Relaxed structures from a DFT study of gaseous [AlMe2Cl]2; name: chlorodimethylaluminium dimer

They can include metastable forms and fragments. An ion may have rearranged or come apart. Learned potentials proposed many of the starting structures.

The neutral form of (AlMe2Cl)2 (2 Al, 4 C, 2 Cl and 12 H atoms, singlet), relaxed in ωB97X-D3(BJ):
20
pbc="F F F"
Al 0.009 0.081 1.602
C 1.481 -0.65 2.632
H 1.135 -1.437 3.323
H 2.25 -1.094 1.98
H 1.971 0.128 3.242
C -1.589 0.971 2.246
H -2.179 0.311 2.906
H -2.244 1.28 1.415
H -1.341 1.876 2.827
Cl 0.904 1.384 -0.071
Al 0.065 -0.12 -1.598
C 1.568 -0.972 -2.478
H 2.083 -0.275 -3.161
H 2.312 -1.334 -1.75
H 1.244 -1.839 -3.08
C -1.509 0.678 -2.403
H -1.24 1.507 -3.079
H -2.194 1.082 -1.639
H -2.075 -0.059 -2.998
Cl -0.65 -1.518 0.084

The cation of (AlMe2Cl)2 (2 Al, 4 C, 2 Cl and 12 H atoms, charge +1, doublet), relaxed in ωB97X-D3(BJ):
20
pbc="F F F"
Al 0.331 -0.106 1.341
C 1.279 -0.535 2.961
H 0.692 -1.208 3.603
H 2.21 -1.049 2.664
H 1.541 0.372 3.526
C -1.477 0.906 2.187
H -1.899 0.1 2.798
H -1.928 1.095 1.202
H -1.015 1.751 2.711
Cl 1.028 1.308 -0.15
Al 0.057 -0.128 -1.837
C 1.548 -0.971 -2.705
H 2.054 -0.269 -3.389
H 2.3 -1.337 -1.987
H 1.215 -1.831 -3.309
C -1.593 0.736 -2.319
H -1.403 1.609 -2.966
H -2.168 1.091 -1.449
H -2.243 0.048 -2.885
Cl -0.53 -1.582 0.003

The anion of (AlMe2Cl)2 (2 Al, 4 C, 2 Cl and 12 H atoms, charge -1, doublet), relaxed in ωB97X-D3(BJ):
20
pbc="F F F"
Al 0.26 0.03 1.364
C 0.407 -1.842 1.979
H -0.538 -2.389 1.815
H 0.64 -1.88 3.06
H 1.207 -2.381 1.445
C -1.153 1.191 2.11
H -2.155 0.759 1.935
H -1.022 1.318 3.201
H -1.132 2.194 1.652
Cl 2.216 1.031 1.402
Al -0.246 -0.058 -1.368
C -0.431 1.833 -1.91
H 0.502 2.392 -1.723
H -0.666 1.911 -2.988
H -1.242 2.334 -1.354
C 1.172 -1.17 -2.177
H 2.168 -0.724 -2.015
H 1.015 -1.269 -3.268
H 1.183 -2.187 -1.749
Cl -2.185 -1.091 -1.412
